Relaxed structures: Y3TiO6

Biaxial strain was applied to Y3TiO6 in the (0001) plane. Positive strain is tensile. Indices refer to the conventional cell of the ordered crystal (P-62m). The atoms and the rest of the lattice relaxed, so that the only stress is the imposed one.

Y3TiO6 (P-62m), -1% biaxial strain in the (0001) plane, spin-polarized, relaxed in r2SCAN (VASP):
{"group": "P-62m", "cell": {"a": 6.761, "c": 4.268}, "sites": [["O", "1b", 0, 0, 0.5], ["O", "2d", "1/3", "2/3", 0.5], ["O", "3f", 0, 0.2795, 0], ["Ti", "1a", 0, 0, 0], ["Y", "3g", 0, 0.3583, 0.5]]}

Y3TiO6 (P-62m), -1% biaxial strain in the (0001) plane, spin-polarized, relaxed in PBEsol (VASP):
{"group": "P-62m", "cell": {"a": 6.713, "c": 4.249}, "sites": [["O", "1b", 0, 0, 0.5], ["O", "2d", "1/3", "2/3", 0.5], ["O", "3f", 0, 0.2778, 0], ["Ti", "1a", 0, 0, 0], ["Y", "3g", 0, 0.3582, 0.5]]}

Y3TiO6 (P-62m), +1% biaxial strain in the (0001) plane, spin-polarized, relaxed in r2SCAN (VASP):
{"group": "P-62m", "cell": {"a": 6.897, "c": 4.205}, "sites": [["O", "1b", 0, 0, 0.5], ["O", "2d", "1/3", "2/3", 0.5], ["O", "3f", 0, 0.2751, 0], ["Ti", "1a", 0, 0, 0], ["Y", "3g", 0, 0.3632, 0.5]]}

Y3TiO6 (P-62m), +1% biaxial strain in the (0001) plane, spin-polarized, relaxed in PBEsol (VASP):
{"group": "P-62m", "cell": {"a": 6.849, "c": 4.183}, "sites": [["O", "1b", 0, 0, 0.5], ["O", "2d", "1/3", "2/3", 0.5], ["O", "3f", 0, 0.2734, 0], ["Ti", "1a", 0, 0, 0], ["Y", "3g", 0, 0.3634, 0.5]]}

Y3TiO6 (P-62m), +2% biaxial strain in the (0001) plane, spin-polarized, relaxed in r2SCAN (VASP):
{"group": "P-62m", "cell": {"a": 6.965, "c": 4.172}, "sites": [["O", "1b", 0, 0, 0.5], ["O", "2d", "1/3", "2/3", 0.5], ["O", "3f", 0, 0.2731, 0], ["Ti", "1a", 0, 0, 0], ["Y", "3g", 0, 0.3659, 0.5]]}

Y3TiO6 (P-62m), +2% biaxial strain in the (0001) plane, spin-polarized, relaxed in PBEsol (VASP):
{"group": "P-62m", "cell": {"a": 6.917, "c": 4.148}, "sites": [["O", "1b", 0, 0, 0.5], ["O", "2d", "1/3", "2/3", 0.5], ["O", "3f", 0, 0.2713, 0], ["Ti", "1a", 0, 0, 0], ["Y", "3g", 0, 0.3664, 0.5]]}

Y3TiO6 (P-62m), +2% biaxial strain in the (0001) plane, other dimensions held, spin-polarized, relaxed in r2SCAN (VASP):
{"group": "P-62m", "cell": {"a": 6.965, "c": 4.237}, "sites": [["O", "1b", 0, 0, 0.5], ["O", "2d", "1/3", "2/3", 0.5], ["O", "3f", 0, 0.2735, 0], ["Ti", "1a", 0, 0, 0], ["Y", "3g", 0, 0.3624, 0.5]]}

Y3TiO6 (P-62m), +2% biaxial strain in the (0001) plane, other dimensions held, spin-polarized, relaxed in PBEsol (VASP):
{"group": "P-62m", "cell": {"a": 6.917, "c": 4.218}, "sites": [["O", "1b", 0, 0, 0.5], ["O", "2d", "1/3", "2/3", 0.5], ["O", "3f", 0, 0.2716, 0], ["Ti", "1a", 0, 0, 0], ["Y", "3g", 0, 0.3626, 0.5]]}
